Relaxed surfaces of TiSrBa2Fe2O8 (P4/mmm)

Miller indices refer to the conventional cell with roughly a = 4.0 Å, c = 11.9 Å. A slab's termination, or an adsorbate's site, needn't be the most stable one. Unless it was free, the lattice is the bulk crystal's, which may come from another functional.

A (101) slab (12 Ba, 12 Fe, 48 O, 6 Sr and 6 Ti atoms), relaxed in r2SCAN+U with the first 30 atoms held:
84
Lattice="7.9288 0 0 3.9644 12.4395 0 0 0 27.073" pbc="T T F"
O 3.964 10.544 11.658
O 7.929 10.544 11.658
O 1.982 5.896 12.186
O 5.947 5.896 12.186
Ba 1.982 0.068 12.318
Ba 5.947 0.068 12.318
Fe 3.964 6.214 12.293
Fe 7.929 6.214 12.293
O 3.964 8.033 12.905
O 7.929 8.033 12.905
O 3.964 2.121 13.008
O 7.929 2.121 13.008
Sr 1.982 3.693 13.537
Sr 5.947 3.693 13.537
Ti 3.964 9.913 13.537
O 5.947 9.913 13.537
Ti 7.929 9.913 13.537
O 9.911 9.913 13.537
O 3.964 5.264 14.065
O 7.929 5.264 14.065
O 3.964 11.792 14.168
O 7.929 11.792 14.168
Fe 3.964 1.172 14.78
Fe 7.929 1.172 14.78
Ba 5.947 7.318 14.755
Ba 9.911 7.318 14.755
O 1.982 1.49 14.887
O 5.947 1.49 14.887
O 3.964 9.281 15.415
O 7.929 9.281 15.415
O 3.964 12.115 7.995
O 5.957 7.131 8.346
O 9.901 7.131 8.346
Fe 3.964 7.499 8.626
Ba 1.892 1.41 8.66
Ba 6.037 1.41 8.66
Fe 7.929 7.487 8.671
O 3.964 9.292 9.123
O 7.929 9.288 9.211
O 7.929 3.312 9.272
O 3.964 3.382 9.283
Ti 3.964 11.193 9.487
O 6.032 11.281 9.673
O 9.826 11.281 9.673
Sr 1.986 4.955 9.761
Sr 5.943 4.955 9.761
Ti 7.929 11.057 9.897
O 3.964 0.637 10.222
O 7.929 6.524 10.314
O 3.964 6.56 10.302
O 7.929 0.645 10.445
Fe 3.964 2.447 10.973
Fe 7.929 2.448 11.043
Ba 5.88 8.656 10.968
Ba 9.978 8.656 10.968
O 1.989 2.744 11.124
O 5.94 2.744 11.124
O 1.975 4.641 15.949
O 5.953 4.641 15.949
Fe 3.964 4.938 16.03
Fe 7.929 4.938 16.099
Ba 5.88 11.169 16.105
Ba 9.978 11.169 16.105
O 3.964 6.74 16.628
O 7.929 0.825 16.771
O 3.964 0.861 16.759
O 7.929 6.749 16.851
Ti 7.929 8.768 17.176
Sr 1.979 2.43 17.312
Sr 5.95 2.43 17.312
O 6.032 8.543 17.4
O 9.826 8.543 17.4
Ti 3.964 8.632 17.586
O 7.929 4.003 17.789
O 3.964 4.073 17.801
O 7.929 10.536 17.862
O 3.964 10.533 17.95
Ba 2.072 5.975 18.413
Ba 5.856 5.975 18.413
Fe 3.964 12.325 18.447
Fe 7.929 12.337 18.402
O 1.992 0.254 18.727
O 5.936 0.254 18.727
O 3.964 7.709 19.077

A (101) slab (12 Ba, 12 Fe, 48 O, 6 Sr and 6 Ti atoms, net moment 1.7 μB), relaxed in r2SCAN+U with the first 32 atoms held:
84
Lattice="7.9288 0 0 3.9644 12.4395 0 0 0 26.5446" pbc="T T F"
O 1.982 1.49 11.129
O 5.947 1.49 11.129
O 3.964 9.281 11.658
O 7.929 9.281 11.658
O 1.982 4.633 12.186
O 5.947 4.633 12.186
Fe 3.964 4.95 12.293
Fe 7.929 4.95 12.293
Ba 5.947 11.244 12.318
Ba 9.911 11.244 12.318
O 3.964 6.77 12.905
O 7.929 6.77 12.905
O 3.964 0.858 13.008
O 7.929 0.858 13.008
Sr 1.982 2.429 13.537
Sr 5.947 2.429 13.537
Ti 3.964 8.649 13.537
O 5.947 8.649 13.537
Ti 7.929 8.649 13.537
O 9.911 8.649 13.537
O 3.964 4.001 14.065
O 7.929 4.001 14.065
O 3.964 10.529 14.168
O 7.929 10.529 14.168
Ba 1.982 6.055 14.755
Ba 5.947 6.055 14.755
Fe 3.964 12.348 14.78
Fe 7.929 12.348 14.78
O 1.982 0.226 14.887
O 5.947 0.226 14.887
O 3.964 8.017 15.415
O 7.929 8.017 15.415
O 3.964 10.833 8
O 7.929 10.808 7.986
O 1.985 5.822 8.367
O 5.944 5.822 8.367
Ba 5.958 12.383 8.533
Ba 9.9 12.383 8.533
Fe 3.964 6.212 8.654
Fe 7.929 6.208 8.664
O 3.964 7.997 9.13
O 7.929 7.99 9.147
O 3.964 2.143 9.339
O 7.929 2.079 9.436
Ti 3.964 9.903 9.49
Ti 7.929 9.912 9.496
Sr 2.008 3.701 9.772
Sr 5.921 3.701 9.772
O 5.941 10.003 9.784
O 9.916 10.003 9.784
O 7.929 5.241 10.337
O 3.964 5.263 10.343
O 7.929 11.838 10.439
O 3.964 11.879 10.469
Ba 5.946 7.501 10.917
Ba 9.912 7.501 10.917
Fe 3.964 1.178 10.963
Fe 7.929 1.199 11.019
O 1.979 3.397 15.979
O 5.949 3.397 15.979
Fe 3.964 3.677 16.02
Fe 7.929 3.683 16.017
Ba 5.916 10.051 16.083
Ba 9.941 10.051 16.083
O 3.964 12.078 16.742
O 3.964 5.472 16.834
O 7.929 5.483 16.817
O 7.929 12.015 16.751
Ti 3.964 7.518 17.176
Ti 7.929 7.522 17.157
Sr 1.968 1.093 17.299
Sr 5.961 1.093 17.299
O 5.965 7.216 17.436
O 9.892 7.216 17.436
O 3.964 2.815 17.807
O 7.929 2.835 17.821
O 3.964 9.132 17.936
O 7.929 9.217 17.868
Ba 1.981 4.568 18.335
Ba 5.948 4.568 18.335
Fe 7.929 11.066 18.445
Fe 3.964 11.068 18.558
O 6.047 11.413 18.744
O 9.81 11.413 18.744

A (100) slab (12 Ba, 12 Fe, 48 O, 6 Sr and 6 Ti atoms), relaxed in r2SCAN+U with the first 28 atoms held:
84
Lattice="7.9288 0 0 0 11.7908 0 0 0 25.711" pbc="T T F"
Ti 0 0 11.864
O 1.982 0 11.864
Ti 3.964 0 11.864
O 5.947 0 11.864
O 0 1.983 11.864
O 3.964 1.983 11.864
Fe 0 3.902 11.864
Fe 3.964 3.902 11.864
O 1.982 4.237 11.864
O 5.947 4.237 11.864
O 1.982 7.553 11.864
O 5.947 7.553 11.864
Fe 0 7.888 11.864
Fe 3.964 7.888 11.864
O 0 9.808 11.864
O 3.964 9.808 11.864
O 0 0 13.847
O 3.964 0 13.847
Ba 1.982 2.071 13.847
Ba 5.947 2.071 13.847
O 0 4.237 13.847
O 3.964 4.237 13.847
Sr 1.982 5.895 13.847
Sr 5.947 5.895 13.847
O 0 7.553 13.847
O 3.964 7.553 13.847
Ba 1.982 9.72 13.847
Ba 5.947 9.72 13.847
O 1.982 4.167 7.832
O 5.947 4.167 7.832
O 1.982 7.624 7.832
O 5.947 7.624 7.832
O 1.982 0 7.93
O 5.947 0 7.93
O 0 1.93 7.94
O 3.964 1.93 7.94
O 0 9.861 7.94
O 3.964 9.861 7.94
Ti 0 0 8.036
Ti 3.964 0 8.036
Fe 0 3.789 7.97
Fe 3.964 3.789 7.97
Fe 0 8.002 7.97
Fe 3.964 8.002 7.97
Ba 1.982 2.062 9.823
Ba 5.947 2.062 9.823
Sr 1.982 5.895 9.75
Sr 5.947 5.895 9.75
Ba 1.982 9.728 9.823
Ba 5.947 9.728 9.823
O 0 0 9.885
O 3.964 0 9.885
O 0 4.218 9.868
O 3.964 4.218 9.868
O 0 7.572 9.868
O 3.964 7.572 9.868
Fe 0 3.921 15.84
Fe 3.964 3.921 15.84
O 1.982 4.248 15.847
O 5.947 4.248 15.847
O 1.982 7.543 15.847
O 5.947 7.543 15.847
Fe 0 7.87 15.84
Fe 3.964 7.87 15.84
Ti 0 0 15.924
O 1.982 0 15.884
Ti 3.964 0 15.924
O 5.947 0 15.884
O 0 1.992 15.878
O 3.964 1.992 15.878
O 0 9.798 15.878
O 3.964 9.798 15.878
Ba 1.982 2.097 17.744
Ba 5.947 2.097 17.744
Sr 1.982 5.895 17.731
Sr 5.947 5.895 17.731
Ba 1.982 9.694 17.744
Ba 5.947 9.694 17.744
O 0 0 17.808
O 3.964 0 17.808
O 0 4.191 17.784
O 3.964 4.191 17.784
O 0 7.6 17.784
O 3.964 7.6 17.784

A (201) slab (24 Ba, 24 Fe, 96 O, 12 Sr and 12 Ti atoms), relaxed in r2SCAN+U with the first 62 atoms held:
168
Lattice="7.9288 0 0 3.9644 23.9126 0 0 0 28.2311" pbc="T T F"
Fe 3.964 7.122 11.865
Fe 7.929 7.122 11.865
O 3.964 9.015 12.183
O 7.929 9.015 12.183
Ba 5.947 20.884 12.169
Ba 9.911 20.884 12.169
O 1.982 10.97 12.512
Ti 3.964 10.97 12.512
O 5.947 10.97 12.512
Ti 7.929 10.97 12.512
O 3.964 22.927 12.512
O 7.929 22.927 12.512
O 3.964 12.926 12.841
O 7.929 12.926 12.841
Ba 1.982 1.056 12.855
Ba 5.947 1.056 12.855
O 3.964 3.193 13.215
O 7.929 3.193 13.215
Fe 3.964 14.819 13.159
Fe 7.929 14.819 13.159
O 5.947 15.149 13.215
O 9.911 15.149 13.215
Sr 1.982 4.828 13.489
Sr 5.947 4.828 13.489
O 3.964 6.463 13.764
O 7.929 6.463 13.764
O 5.947 18.419 13.764
O 9.911 18.419 13.764
Fe 3.964 18.75 13.82
Fe 7.929 18.75 13.82
Ba 1.982 8.6 14.123
Ba 5.947 8.6 14.123
O 3.964 20.643 14.138
O 7.929 20.643 14.138
O 3.964 10.642 14.467
O 7.929 10.642 14.467
Ti 3.964 22.598 14.467
O 5.947 22.598 14.467
Ti 7.929 22.598 14.467
O 9.911 22.598 14.467
O 3.964 0.641 14.796
O 7.929 0.641 14.796
Ba 5.947 12.684 14.81
Ba 9.911 12.684 14.81
Fe 3.964 2.534 15.114
Fe 7.929 2.534 15.114
O 1.982 2.864 15.169
O 5.947 2.864 15.169
O 3.964 14.821 15.169
O 7.929 14.821 15.169
Sr 5.947 16.456 15.444
Sr 9.911 16.456 15.444
O 1.982 6.134 15.719
O 5.947 6.134 15.719
O 3.964 18.091 15.719
O 7.929 18.091 15.719
Fe 3.964 6.465 15.775
Fe 7.929 6.465 15.775
O 3.964 8.358 16.093
O 7.929 8.358 16.093
Ba 5.947 20.227 16.078
Ba 9.911 20.227 16.078
O 1.982 7.41 7.82
O 5.947 7.41 7.82
Fe 3.964 7.825 8.049
Fe 7.929 7.824 8.05
O 3.964 9.672 8.302
O 7.929 9.671 8.305
O 1.982 11.587 8.614
O 5.947 11.587 8.614
Ti 3.964 11.575 8.726
Ti 7.929 11.575 8.726
O 3.964 23.893 8.684
O 3.964 13.495 8.944
O 7.929 13.495 8.945
Ba 1.885 1.782 9.031
Ba 6.043 1.782 9.031
O 5.946 15.723 9.213
O 9.912 15.723 9.213
O 7.929 3.777 9.333
O 3.964 3.855 9.331
Fe 3.964 15.325 9.289
Fe 7.929 15.326 9.289
Sr 1.984 5.469 9.537
Sr 5.945 5.469 9.537
O 3.964 7.149 9.849
O 7.929 7.14 9.848
O 5.962 19.132 9.806
O 9.895 19.132 9.806
Fe 3.964 19.479 10.009
Fe 7.929 19.467 10.019
Ba 1.982 9.257 10.155
Ba 5.946 9.257 10.155
O 3.964 21.303 10.265
O 7.929 21.319 10.302
Ti 3.964 23.216 10.31
O 3.964 11.28 10.546
O 7.929 11.281 10.547
O 6.035 23.355 10.454
O 9.822 23.355 10.454
O 3.964 1.297 10.699
Ti 7.929 23.162 10.694
Ba 5.946 13.323 10.835
Ba 9.911 13.323 10.835
O 7.929 1.34 10.935
Fe 3.964 3.2 11.14
Fe 7.929 3.211 11.216
O 3.964 15.443 11.229
O 7.929 15.445 11.228
O 1.99 3.517 11.26
O 5.939 3.517 11.26
Sr 5.945 17.108 11.406
Sr 9.913 17.108 11.406
O 1.982 6.765 11.767
O 5.947 6.765 11.767
O 3.964 18.742 11.799
O 7.929 18.745 11.813
O 7.929 22.234 16.422
O 3.964 22.284 16.402
O 1.982 10.309 16.471
Ti 3.964 10.29 16.514
O 5.946 10.309 16.471
Ti 7.929 10.291 16.513
Ba 1.915 0.336 16.79
Ba 6.014 0.336 16.79
O 3.964 12.269 16.797
O 7.929 12.268 16.793
O 7.929 2.523 17.144
O 3.964 2.554 17.125
Fe 3.964 14.171 17.086
Fe 7.929 14.169 17.085
O 5.947 14.497 17.138
O 9.911 14.497 17.138
Sr 1.981 4.195 17.415
Sr 5.948 4.195 17.415
O 3.964 5.895 17.647
O 7.929 5.892 17.646
O 5.953 17.741 17.684
O 9.905 17.741 17.684
Fe 3.964 18.071 17.701
Fe 7.929 18.083 17.772
Ba 1.983 7.91 17.965
Ba 5.946 7.91 17.965
O 3.964 19.943 18.017
O 7.929 19.981 18.241
Ti 7.929 22.041 18.238
O 3.964 9.975 18.364
O 7.929 9.977 18.364
O 6.03 21.846 18.498
O 9.827 21.846 18.498
O 7.929 23.892 18.628
Ba 5.948 12.044 18.659
Ba 9.91 12.044 18.659
Ti 3.964 21.978 18.666
O 3.964 23.904 18.728
Fe 3.964 1.848 18.886
Fe 7.929 1.845 18.934
O 3.964 14.115 19.042
O 7.929 14.1 19.04
O 1.993 2.252 19.164
O 5.936 2.252 19.164
Sr 5.95 15.786 19.27
Sr 9.908 15.786 19.27
O 7.929 17.419 19.598
O 3.964 17.492 19.6
Ba 5.854 19.476 19.886
Ba 10.003 19.476 19.886
O 3.964 21.295 20.284

A (110) slab (8 Ba, 8 Fe, 32 O, 4 Sr and 4 Ti atoms), relaxed in r2SCAN+U with the first 22 atoms held:
56
Lattice="5.6065 0 0 0 11.7908 0 0 0 27.013" pbc="T T F"
Ti 0 0 12.105
O 0 1.983 12.105
Ba 2.803 2.071 12.105
Fe 0 3.902 12.105
Sr 2.803 5.895 12.105
Fe 0 7.888 12.105
Ba 2.803 9.72 12.105
O 0 9.808 12.105
O 1.402 0 13.506
O 4.205 0 13.506
O 1.402 4.237 13.506
O 4.205 4.237 13.506
O 1.402 7.553 13.506
O 4.205 7.553 13.506
Ti 2.803 0 14.908
O 2.803 1.983 14.908
Ba 0 2.071 14.908
Fe 2.803 3.902 14.908
Sr 0 5.895 14.908
Fe 2.803 7.888 14.908
Ba 0 9.72 14.908
O 2.803 9.808 14.908
O 4.015 4.331 8.141
O 1.467 7.487 8.126
O 4.289 0.003 8.199
Ba 5.552 2.101 9.061
Sr 5.563 5.9 9.149
Ba 5.57 9.7 9.083
O 2.659 1.934 9.338
O 2.682 9.868 9.348
Ti 2.992 0.003 9.4
Fe 2.576 7.937 9.434
Fe 2.923 3.857 9.454
O 1.353 4.315 10.513
O 4.19 7.543 10.463
O 1.14 11.78 10.56
O 4.218 4.183 10.832
O 1.337 7.527 10.838
O 4.039 0.012 10.877
O 1.236 0.011 16.136
O 1.415 4.183 16.181
O 4.14 7.527 16.175
O 4.157 4.314 16.501
O 1.387 7.543 16.55
O 3.943 11.78 16.453
Ti 0.189 0.003 17.613
Fe 0.12 3.857 17.559
Fe 5.379 7.937 17.579
O 5.463 1.934 17.675
O 5.485 9.868 17.665
Sr 2.761 5.9 17.864
Ba 2.767 9.7 17.93
Ba 2.749 2.101 17.951
O 1.486 0.003 18.814
O 1.211 4.331 18.872
O 4.27 7.487 18.887

A (102) slab (16 Ba, 16 Fe, 64 O, 8 Sr and 8 Ti atoms), relaxed in r2SCAN+U with the first 50 atoms held:
112
Lattice="7.9288 0 0 0 14.2088 0 0 0 29.8842" pbc="T T F"
Sr 1.982 1.574 12.115
Sr 5.947 1.574 12.115
O 0 8.678 12.115
O 3.964 8.678 12.115
Fe 0 13.023 12.648
Fe 3.964 13.023 12.648
O 0 5.927 12.653
O 3.964 5.927 12.653
O 1.982 13.301 12.835
O 5.947 13.301 12.835
O 0 2.95 13.04
O 3.964 2.95 13.04
Ba 1.982 10.397 13.271
Ba 5.947 10.397 13.271
Ti 0 7.572 13.76
O 1.982 7.572 13.76
Ti 3.964 7.572 13.76
O 5.947 7.572 13.76
Ba 1.982 4.748 14.249
Ba 5.947 4.748 14.249
O 0 12.195 14.48
O 3.964 12.195 14.48
O 1.982 1.844 14.685
O 5.947 1.844 14.685
Fe 0 2.122 14.872
Fe 3.964 2.122 14.872
O 0 9.218 14.866
O 3.964 9.218 14.866
O 0 6.466 15.405
O 3.964 6.466 15.405
Sr 1.982 13.57 15.405
Sr 5.947 13.57 15.405
O 0 3.715 15.943
O 3.964 3.715 15.943
Fe 0 10.811 15.938
Fe 3.964 10.811 15.938
O 1.982 11.088 16.124
O 5.947 11.088 16.124
O 0 0.738 16.33
O 3.964 0.738 16.33
Ba 1.982 8.185 16.56
Ba 5.947 8.185 16.56
Ti 0 5.36 17.05
O 1.982 5.36 17.05
Ti 3.964 5.36 17.05
O 5.947 5.36 17.05
Ba 1.982 2.535 17.539
Ba 5.947 2.535 17.539
O 0 9.982 17.769
O 3.964 9.982 17.769
O 1.973 6.297 7.935
O 5.956 6.297 7.935
Fe 0 6.638 8.342
Fe 3.964 6.63 8.306
O 1.976 0.907 9.034
O 5.952 0.907 9.034
Sr 1.979 3.958 9.031
Sr 5.95 3.958 9.031
O 3.964 11.117 9.014
O 0 8.231 9.34
O 3.964 8.199 9.298
Fe 0 1.077 9.513
Fe 3.964 1.08 9.483
O 0 5.39 9.729
O 3.964 5.378 9.703
Ba 2.043 12.516 9.987
Ba 5.886 12.516 9.987
O 0 2.79 10.063
O 3.964 2.78 10.067
Ti 3.964 9.82 10.218
O 1.906 9.894 10.447
O 6.023 9.894 10.447
Ti 0 9.616 10.562
Ba 2.042 7.015 10.979
Ba 5.887 7.015 10.979
O 0 0.115 11.124
O 3.964 0.071 11.07
O 1.985 4.216 11.447
O 5.944 4.216 11.447
Fe 0 4.257 11.548
O 0 11.508 11.452
Fe 3.964 4.243 11.555
O 3.964 11.472 11.636
O 1.986 13.793 17.947
O 5.942 13.793 17.947
Fe 0 14.094 18.128
O 0 7.095 18.233
Fe 3.964 14.068 18.2
O 3.964 7.033 18.252
O 3.964 4.219 18.619
O 0 4.345 18.605
Sr 1.983 11.429 18.741
Sr 5.946 11.429 18.741
Fe 0 8.711 19.125
Fe 3.964 8.686 19.118
O 0 1.448 19.155
O 3.964 1.349 19.387
O 1.985 8.821 19.588
O 5.944 8.821 19.588
O 3.964 12.676 19.564
O 0 12.765 19.606
Ba 1.894 5.792 20.033
Ba 6.035 5.792 20.033
Ti 3.964 3.311 20.249
O 2.047 2.977 20.34
O 5.881 2.977 20.34
Ba 1.885 0.314 20.732
Ba 6.044 0.314 20.732
Ti 0 3.044 20.661
O 3.964 4.777 21.226
O 0 4.701 21.343
O 0 1.709 21.845

A (103) slab (16 Ba, 16 Fe, 64 O, 8 Sr and 8 Ti atoms), relaxed in r2SCAN+U with the first 46 atoms held:
112
Lattice="7.9288 0 0 3.9644 16.7473 0 0 0 26.9896" pbc="T T F"
O 5.947 16.435 11.881
O 9.911 16.435 11.881
Ba 1.982 2.62 12.024
Ba 5.947 2.62 12.024
O 1.982 5.486 12.099
Ti 3.964 5.486 12.099
O 5.947 5.486 12.099
Ti 7.929 5.486 12.099
Fe 3.964 11.049 12.079
Fe 7.929 11.049 12.079
Sr 5.947 13.86 12.099
Sr 9.911 13.86 12.099
Fe 3.964 16.67 12.119
Fe 7.929 16.67 12.119
Ba 1.982 8.352 12.174
Ba 5.947 8.352 12.174
O 5.947 11.285 12.317
O 9.911 11.285 12.317
O 3.964 15.027 13.277
O 7.929 15.027 13.277
O 3.964 1.275 13.482
O 7.929 1.275 13.482
O 3.964 4.078 13.495
O 7.929 4.078 13.495
O 3.964 6.882 13.507
O 7.929 6.882 13.507
O 3.964 9.877 13.713
O 7.929 9.877 13.713
O 5.947 13.619 14.672
O 9.911 13.619 14.672
Ba 5.947 16.552 14.815
Ba 9.911 16.552 14.815
O 1.982 2.671 14.89
Ti 3.964 2.671 14.89
O 5.947 2.671 14.89
Ti 7.929 2.671 14.89
Fe 3.964 8.233 14.871
Fe 7.929 8.233 14.871
Sr 5.947 11.044 14.89
Sr 9.911 11.044 14.89
Fe 3.964 13.855 14.91
Fe 7.929 13.855 14.91
Ba 1.982 5.536 14.965
Ba 5.947 5.536 14.965
O 5.947 8.469 15.108
O 9.911 8.469 15.108
O 3.964 6.896 7.998
O 7.929 6.805 8.118
O 3.964 9.888 8.096
O 1.983 2.604 8.884
O 5.946 2.604 8.884
O 5.951 13.809 8.919
O 9.907 13.809 8.919
Ti 3.964 8.355 9.018
Ba 2.067 5.596 9.09
Ba 5.862 5.596 9.09
O 6.015 8.381 9.329
O 9.843 8.381 9.329
Fe 3.964 2.675 9.374
Fe 7.929 2.713 9.376
Ti 7.929 8.053 9.356
Ba 5.879 11.027 9.358
Ba 9.979 11.027 9.358
Fe 3.964 13.849 9.399
Fe 7.929 13.838 9.431
Sr 5.946 16.621 9.512
Sr 9.911 16.621 9.512
O 3.964 15.426 10.266
O 7.929 15.428 10.27
O 3.964 1.248 10.517
O 7.929 1.276 10.513
O 3.964 4.077 10.58
O 7.929 4.153 10.56
O 7.929 9.823 10.629
O 3.964 6.813 10.771
O 7.929 6.911 10.801
O 3.964 9.725 10.793
O 3.964 12.587 10.777
O 7.929 12.633 10.851
O 7.929 12.271 16.139
O 3.964 1.246 16.188
O 7.929 1.344 16.219
O 3.964 12.317 16.212
O 3.964 15.179 16.197
O 3.964 4.004 16.43
O 7.929 4.08 16.41
O 7.929 15.081 16.361
O 3.964 6.88 16.476
O 7.929 6.908 16.473
O 3.964 9.478 16.724
O 7.929 9.476 16.719
Sr 1.983 8.282 17.478
Sr 5.946 8.282 17.478
Ti 3.964 0.103 17.633
Fe 3.964 5.444 17.614
Fe 7.929 5.482 17.616
Fe 3.964 11.055 17.591
Fe 7.929 11.066 17.558
Ba 5.879 13.876 17.631
Ba 9.978 13.876 17.631
O 6.015 16.522 17.662
O 9.843 16.522 17.662
Ba 1.897 2.561 17.899
Ba 6.031 2.561 17.899
Ti 3.964 16.549 17.972
O 1.982 5.552 18.106
O 5.947 5.552 18.106
O 5.951 11.095 18.071
O 9.907 11.095 18.071
O 3.964 1.352 18.871
O 3.964 15.015 18.894
O 7.929 1.26 18.992
